Relaxed surfaces of Pd5CuIn2 (Pbam)

Miller indices refer to the conventional cell with roughly a = 5.5 Å, b = 10.9 Å, c = 4.1 Å. A slab's termination, or an adsorbate's site, needn't be the most stable one. Unless it was free, the lattice is the bulk crystal's, which may come from another functional.

A (201) slab (10 Cu, 20 In and 50 Pd atoms), relaxed in r2SCAN:
80
Lattice="9.8887 0 0 0 11.0107 0 0 0 23.9698" pbc="T T F"
In 0.497 6.959 7.179
Pd 2.96 8.136 7.247
Pd 7.905 8.38 7.247
In 5.441 9.557 7.179
Pd 5.464 6.77 7.328
Pd 0.52 9.746 7.328
Cu 8.122 0.015 7.538
In 0.768 1.487 7.502
In 5.712 4.018 7.502
Cu 3.178 5.491 7.538
Pd 8.094 5.516 7.515
Pd 3.15 11 7.515
Pd 8.198 2.711 7.62
Pd 3.254 2.795 7.62
Pd 5.721 1.217 7.658
Pd 0.777 4.289 7.658
Pd 2.058 6.738 9.516
In 7.033 6.977 9.531
Pd 9.477 8.184 9.494
Pd 4.532 8.332 9.494
In 2.088 9.539 9.531
Pd 7.002 9.778 9.516
Pd 9.645 0.013 9.727
Pd 4.701 5.492 9.727
Cu 9.617 5.512 9.727
Cu 4.673 11.004 9.727
Pd 2.316 1.252 9.891
In 7.29 1.475 9.878
Pd 4.826 2.683 9.888
Pd 9.77 2.823 9.888
In 2.345 4.031 9.878
Pd 7.261 4.253 9.891
Pd 8.59 6.76 11.806
In 3.646 6.965 11.809
Pd 6.107 8.192 11.78
Pd 1.163 8.325 11.78
In 8.591 9.551 11.809
Pd 3.646 9.756 11.806
Cu 1.301 0 11.985
Pd 6.245 0 11.985
Pd 1.301 5.505 11.985
Cu 6.245 5.505 11.985
Pd 8.845 1.255 12.164
In 3.9 1.459 12.161
Pd 1.439 2.686 12.19
Pd 6.384 2.819 12.19
In 8.845 4.046 12.161
Pd 3.901 4.25 12.164
Pd 5.23 6.758 14.079
In 0.257 6.98 14.092
Pd 2.721 8.188 14.082
Pd 7.665 8.328 14.082
In 5.201 9.536 14.092
Pd 0.286 9.759 14.079
Cu 7.818 0.007 14.243
Cu 2.874 5.499 14.243
Pd 7.79 5.519 14.243
Pd 2.846 10.997 14.243
In 0.514 1.471 14.439
In 5.458 4.034 14.439
Pd 5.489 1.233 14.454
Pd 7.959 2.679 14.476
Pd 3.014 2.826 14.476
Pd 0.544 4.272 14.454
Pd 1.826 6.722 16.312
Pd 9.237 8.216 16.349
Pd 4.293 8.3 16.349
Pd 6.77 9.794 16.312
Cu 9.313 5.52 16.432
Cu 4.369 10.996 16.432
Pd 9.341 0.01 16.455
Pd 4.396 5.495 16.455
In 6.779 6.992 16.468
In 1.834 9.524 16.468
Pd 2.082 1.265 16.642
Pd 7.027 4.24 16.642
Pd 4.586 2.631 16.723
Pd 9.53 2.875 16.723
In 7.05 1.453 16.791
In 2.105 4.052 16.791

A (041) slab (10 Cu, 20 In and 50 Pd atoms), relaxed in r2SCAN:
80
Lattice="5.557 0 0 0 19.7196 0 0 0 23.7134" pbc="T T F"
In 1.599 3.913 7.189
In 1.18 13.773 7.189
Pd 3.037 1.502 7.327
Pd 1.176 8.831 7.299
In 3.95 8.934 7.294
Pd 5.298 11.362 7.327
Pd 1.602 18.691 7.299
In 4.385 18.793 7.294
Pd 0.231 1.547 7.401
Pd 2.737 6.43 7.363
Cu 5.549 6.471 7.404
Pd 2.547 11.407 7.401
Pd 0.041 16.289 7.363
Cu 2.786 16.331 7.404
Pd 4.414 4.042 7.475
Pd 3.921 13.902 7.475
In 1.607 0.559 9.521
Pd 1.149 5.426 9.482
Pd 5.294 7.955 9.544
In 1.171 10.419 9.521
Pd 1.629 15.286 9.482
Pd 3.042 17.815 9.544
Cu 0.004 3.041 9.595
Pd 2.766 3.07 9.59
Pd 2.53 8.045 9.65
Pd 0.012 12.93 9.59
Cu 2.775 12.901 9.595
Pd 0.248 17.905 9.65
Pd 4.387 0.652 9.689
In 3.933 5.579 9.655
Pd 3.949 10.512 9.689
In 4.402 15.438 9.655
Pd 1.161 2.072 11.756
Pd 5.309 4.567 11.798
In 1.169 7.03 11.79
Pd 1.617 11.931 11.756
Pd 3.027 14.426 11.798
In 1.61 16.89 11.79
In 3.947 2.192 11.923
Pd 2.53 4.656 11.915
Pd 0 9.541 11.857
Cu 2.778 9.541 11.857
In 4.388 12.052 11.923
Pd 0.248 14.515 11.915
Cu 0 19.401 11.857
Pd 2.778 19.401 11.857
Pd 3.94 7.15 11.957
Pd 4.396 17.01 11.957
Pd 1.608 8.57 14.024
Pd 1.17 18.429 14.024
Pd 5.309 1.177 14.064
In 1.154 3.643 14.058
Cu 2.782 6.181 14.119
Pd 5.545 6.152 14.123
Pd 3.027 11.037 14.064
In 1.624 13.503 14.058
Pd 2.791 16.012 14.123
Cu 5.553 16.04 14.119
Pd 2.515 1.267 14.169
Pd 3.928 3.796 14.231
In 4.386 8.663 14.193
Pd 0.263 11.126 14.169
Pd 4.408 13.655 14.231
In 3.95 18.523 14.193
Pd 1.636 5.18 16.238
Pd 1.143 15.04 16.238
Cu 2.771 2.751 16.309
Pd 3.01 7.675 16.312
Cu 0.008 12.61 16.309
Pd 5.326 17.535 16.312
In 1.172 0.288 16.42
Pd 3.954 0.391 16.414
Pd 5.516 2.792 16.351
Pd 0.259 7.72 16.386
In 1.607 10.148 16.42
Pd 4.381 10.25 16.414
Pd 2.82 12.652 16.351
Pd 2.52 17.58 16.386
In 4.377 5.309 16.524
In 3.958 15.169 16.524

A (031) slab (8 Cu, 16 In and 40 Pd atoms), relaxed in r2SCAN with the first 24 atoms held:
64
Lattice="5.557 0 0 0 16.4856 0 0 0 24.9948" pbc="T T F"
Pd 3.042 12.183 10.525
Pd 0.264 12.29 10.644
Pd 1.632 9.699 10.819
In 4.409 9.858 10.996
Pd 0 7.354 11.267
Cu 2.778 7.354 11.267
In 1.147 4.85 11.539
Pd 3.925 5.009 11.716
Pd 5.293 2.419 11.891
Pd 2.514 2.525 12.009
Pd 1.146 16.42 12.185
In 3.926 0.093 12.362
Cu 0 14.075 12.633
Pd 2.778 14.075 12.633
In 1.631 11.571 12.905
Pd 4.411 11.73 13.082
Pd 3.042 9.139 13.257
Pd 0.264 9.246 13.375
Pd 1.632 6.655 13.55
In 4.409 6.814 13.727
Pd 0 4.31 13.999
Cu 2.778 4.31 13.999
In 1.147 1.806 14.27
Pd 3.925 1.965 14.448
Pd 2.734 3.555 7.329
In 1.596 1.11 7.435
Cu 0.023 3.606 7.386
Pd 4.419 1.277 7.695
Pd 3.038 15.254 7.899
Pd 0.226 15.3 7.962
Pd 1.595 12.757 8.195
In 4.379 12.849 8.177
Pd 0.021 10.392 8.594
Cu 2.768 10.429 8.611
In 1.149 7.89 8.742
Pd 3.9 8.052 9.04
Pd 5.266 5.522 9.128
Pd 2.489 5.601 9.272
Pd 1.165 2.978 9.533
In 3.952 3.164 9.653
Cu 0.007 0.61 9.928
Pd 2.777 0.648 9.928
In 1.617 14.624 10.191
Pd 4.394 14.74 10.362
Pd 5.311 15.859 14.613
Pd 2.514 15.958 14.708
Pd 1.175 13.405 14.903
In 3.954 13.526 15.063
Pd 2.789 11.001 15.313
Cu 5.553 11.053 15.312
In 1.649 8.467 15.742
Pd 4.434 8.692 15.815
Pd 3.033 6.069 15.944
Pd 0.264 6.128 16.033
Pd 1.642 3.608 16.234
In 4.385 3.77 16.507
Cu 2.773 1.234 16.646
Pd 5.53 1.284 16.67
In 1.196 15.339 17.08
Pd 3.972 15.418 17.052
Pd 5.363 12.925 17.303
Pd 2.551 12.944 17.351
Pd 1.173 10.47 17.483
In 3.993 10.613 17.729

A (010) slab (4 Cu, 8 In and 20 Pd atoms), relaxed in r2SCAN:
32
Lattice="5.557 0 0 0 8.1796 0 0 0 25.3507" pbc="T T F"
Pd 5.48 0 7.393
Cu 2.683 0 7.469
Pd 1.548 2.04 8.508
Pd 1.548 6.14 8.508
In 4.328 2.114 8.555
In 4.328 6.065 8.555
Pd 2.982 4.09 9.832
Pd 3.073 0 9.94
Pd 0.187 4.09 9.916
Pd 0.269 0 10.058
In 1.596 2.07 11.233
In 1.596 6.11 11.233
Pd 4.392 2.046 11.415
Pd 4.392 6.133 11.415
Cu 0.018 4.09 12.643
Pd 2.753 0 12.692
Cu 5.539 0 12.708
Pd 2.804 4.09 12.659
Pd 1.165 2.043 13.936
Pd 1.165 6.136 13.936
In 3.961 2.02 14.117
In 3.961 6.159 14.117
Pd 5.288 4.09 15.293
Pd 5.37 0 15.435
Pd 2.484 4.09 15.41
Pd 2.575 0 15.519
In 1.228 1.976 16.795
Pd 4.009 2.05 16.843
Pd 4.009 6.129 16.843
In 1.228 6.204 16.795
Cu 2.874 4.09 17.882
Pd 0.077 4.09 17.958
